Relaxed structures from a DFT study of a regular O atom near the interface of amorphous HfO2 on amorphous In3GaZn2O8

They can include metastable forms and reference structures, such as a clean host or a free molecule. Learned potentials proposed many of the starting structures, and made any amorphous part.

A reaction's end (Ga10HHf40In30O160Zn20, charge +1), relaxed in HSE06:
261
Lattice="11 0 0 0 11 0 0 0 26.6804" pbc="T T T"
O 4.354 5.799 0.326
In 1.72 9.248 0.252
O 5.05 0.03 0.528
Ga 0.84 4.075 0.747
O 3.477 8.301 0.723
In 9.652 1.818 0.936
O 10.518 5.396 0.912
Zn 5.056 1.878 1.108
O 0.416 7.789 1.118
O 7.042 5.323 1.423
Zn 6.912 7.408 1.414
O 7.432 9.674 1.472
O 8.866 7.361 1.584
In 9.619 9.4 1.778
In 1.92 0.939 1.923
O 0.623 2.589 1.919
O 1.952 5.076 1.948
O 0.707 10.216 1.895
In 4.846 9.532 1.956
In 3.655 6.546 2.094
Zn 7.218 0.418 2.287
In 8.906 5.265 2.337
Zn 5.91 4.136 2.377
Ga 0.734 6.457 2.394
O 9.252 0.411 2.461
O 3.572 2.141 2.467
O 6.456 2.294 2.478
O 9.196 3.209 2.76
O 5.377 7.64 2.752
O 3.111 10.414 2.948
Zn 3.023 3.831 3.237
O 2.112 7.353 3.286
O 4.607 5.047 3.424
O 10.5 5.965 3.647
O 5.751 10.716 3.551
In 1.521 9.249 3.68
Zn 4.186 0.843 3.901
Zn 7.763 2.468 3.916
O 10.257 9.097 3.887
In 0.018 3.33 3.991
O 7.912 5.619 4.24
O 0.677 1.264 4.338
In 9.942 0.122 4.491
In 5.756 6.58 4.621
In 9.217 7.384 4.621
O 1.849 4.006 4.725
O 7.995 0.676 4.863
O 7.266 8.092 4.852
In 6.591 9.918 5.294
O 3.514 1.258 5.612
O 7.032 3.104 5.636
O 9.795 3.667 5.629
O 3.814 6.938 5.678
Ga 8.078 4.643 5.844
O 1.811 9.363 5.753
In 2.584 5.284 6.161
In 1.553 0.935 6.26
O 6.323 5.54 6.316
O 4.753 9.685 6.415
O 9.882 7.78 6.543
Ga 3.313 8.495 6.521
O 10.592 10.969 6.522
In 7.622 1.407 6.811
Zn 5.469 3.591 6.844
Zn 0.226 9.108 6.947
Ga 4.312 0.385 7.06
O 7.443 10.354 7.16
O 0.998 5.454 7.448
O 5.627 1.591 7.475
O 3.799 4.281 7.454
O 8.776 5.138 7.55
In 10.635 3.875 7.601
O 0.828 2.135 7.912
Ga 9.138 6.909 7.934
O 2.742 0.202 7.981
O 9.024 2.241 8.018
Zn 6.178 6.12 8.102
O 2.731 8.083 8.227
In 10.271 0.564 8.559
O 6.225 4.152 8.726
O 7.524 7.461 8.701
Zn 1.447 6.664 8.936
O 0.37 9.716 8.857
In 7.005 9.517 8.994
O 10.403 6.956 9.284
Zn 2.127 1.876 9.36
In 8.051 3.615 9.424
Zn 5.589 1.465 9.509
In 4.221 4.455 9.516
In 2.474 9.715 9.558
O 5.248 10.538 9.558
O 8.936 10.064 9.69
O 10.049 4.173 9.811
O 5.2 6.426 9.807
O 3.97 2.437 9.875
O 7.324 1.816 10.219
O 2.594 5.64 10.241
Ga 10.444 8.76 10.262
O 10.334 1.203 10.536
O 2.255 0.411 10.745
O 1.286 8.053 10.733
Ga 9.807 5.874 10.79
In 6.944 6.974 10.981
O 8.002 5.189 11.14
O 6.646 8.991 11.12
O 1.601 2.934 11.176
In 3.717 7.154 11.158
In 8.522 0.457 11.254
O 9.131 7.617 11.293
O 3.625 9.153 11.375
Ga 5.211 10.123 11.492
In 10.559 2.995 11.631
H 7.768 2.569 11.677
Zn 0.72 0.364 11.859
In 3.538 1.896 11.912
O 3.999 4.052 12.105
In 1.989 4.747 12.109
O 10.705 9.677 12.053
O 5.403 0.87 12.223
O 10.821 5.186 12.192
O 8.499 2.612 12.332
O 5.36 6.721 12.529
In 1.257 8.319 12.805
Zn 8.027 4.413 13.014
O 8 10.608 13.014
O 2.56 6.591 13.131
In 9.057 8.734 13.081
O 10.85 1.494 13.168
Ga 4.903 5.084 13.287
O 2.626 1.008 13.567
O 5.199 9.836 13.638
O 6.351 4.133 13.806
O 10.659 7.48 13.861
O 1.221 3.935 13.965
O 7.698 7.593 14.035
Zn 5.86 8.033 13.968
Hf 6.347 0.416 14.208
Zn 3.387 10.37 14.33
Hf 10.984 5.585 14.424
O 9.187 4.667 14.491
O 2.23 8.775 14.617
Zn 9.792 0.771 14.723
Hf 1.21 2.024 14.707
O 4.284 5.316 15.024
O 5.213 1.936 15.103
O 8.072 0.467 15.369
Hf 3.133 7.026 15.362
O 0.504 10.979 15.402
Zn 8.29 6.704 15.597
O 10.453 2.471 15.656
O 4.898 7.991 15.667
Hf 5.819 3.909 15.789
O 1.492 5.934 15.836
O 2.475 2.386 16.243
O 5.862 10.766 16.168
O 10.03 5.976 16.301
O 3.127 10.722 16.281
O 7.487 2.825 16.39
O 6.937 5.461 16.413
Hf 9.263 3.874 16.478
Hf 1.373 9.762 16.696
Hf 4.345 1.218 16.852
O 7.653 7.963 17.046
Hf 5.819 8.947 17.202
Hf 7.791 0.935 17.309
O 2.496 7.859 17.251
O 4.663 3.409 17.354
O 10.813 8.321 17.388
O 0.154 4.124 17.614
Hf 0.661 6.446 17.672
O 9.476 10.711 17.666
Hf 2.033 3.334 17.925
O 9.259 2.107 18.232
O 8.638 4.674 18.241
O 5.954 1.284 18.317
Hf 9.048 8.831 18.341
Hf 7.078 6.037 18.372
O 5.322 7.406 18.435
O 4.506 9.913 18.525
O 7.227 10.04 18.514
O 1.297 10.697 18.478
O 3.374 1.897 18.684
O 2.199 5.202 18.72
O 0.913 2.152 19.137
Hf 10.492 0.589 19.232
Hf 10.068 3.699 19.449
O 5.986 4.822 19.353
Hf 3.641 8.167 19.41
Hf 5.25 3.005 19.454
O 10.701 5.897 19.515
O 8.36 7.213 19.497
O 1.522 7.738 19.742
O 10.03 9.513 19.992
Hf 5.906 10.714 20.03
Hf 2.507 0.697 20.099
O 6.837 2.447 20.512
Hf 1.547 5.8 20.646
O 4.527 1.051 20.729
O 9.84 1.963 20.702
O 8.732 4.52 20.747
O 3.64 6.582 20.672
O 2.724 9.732 20.745
O 5.076 9.044 20.905
O 0.645 0.206 21.004
O 0.503 4.011 21.039
Hf 9.315 6.363 21.144
O 4.31 3.699 21.159
Hf 0.717 9.094 21.19
O 7.331 10.647 21.381
O 2.312 1.939 21.726
O 0.124 6.999 21.881
Hf 7.494 3.499 21.996
Hf 0.329 2.162 22.08
O 8.05 7.621 22.099
Hf 4.407 5.501 22.239
O 6.424 5.221 22.395
O 2.272 5.646 22.543
Hf 3.911 9.151 22.601
Hf 4.166 2.16 22.66
Hf 8.221 9.534 22.662
O 1.973 8.576 22.822
O 10.236 9.413 22.791
O 4.22 0.045 23.121
O 8.875 5.382 23.087
O 6.207 2.369 23.263
O 8.907 2.63 23.274
O 4.807 7.388 23.278
O 4.052 4.058 23.646
O 0.611 0.688 23.718
O 0.437 3.259 23.819
Hf 7.281 6.597 23.803
Hf 1.363 6.879 23.824
O 8.633 10.921 24.244
O 7.299 8.656 24.267
Hf 9.73 4.222 24.547
O 3.224 1.832 24.565
Hf 7.554 1.707 24.668
Hf 10.527 10.259 24.68
O 3.751 9.214 24.849
O 6.15 0.204 24.942
O 10.947 5.922 24.908
O 5.771 5.817 25
O 2.822 6.321 25.051
O 0.598 8.516 25.237
Hf 4.142 0.127 25.263
Hf 1.186 1.911 25.255
O 8.052 3.511 25.484
O 8.426 6.257 25.493
Hf 3.858 4.359 25.611
Hf 4.506 7.408 25.585
Hf 7.311 9.903 26.073
O 10.867 0.577 26.188
O 10.609 3.128 26.209
O 9.313 9.158 26.217
O 2.176 3.518 26.28
Zn 6.782 4.704 26.295
O 5.268 3.224 26.445
Hf 10.041 7.116 26.359
O 2.393 0.302 26.51
O 7.967 0.965 26.622
O 6.052 8.32 26.555
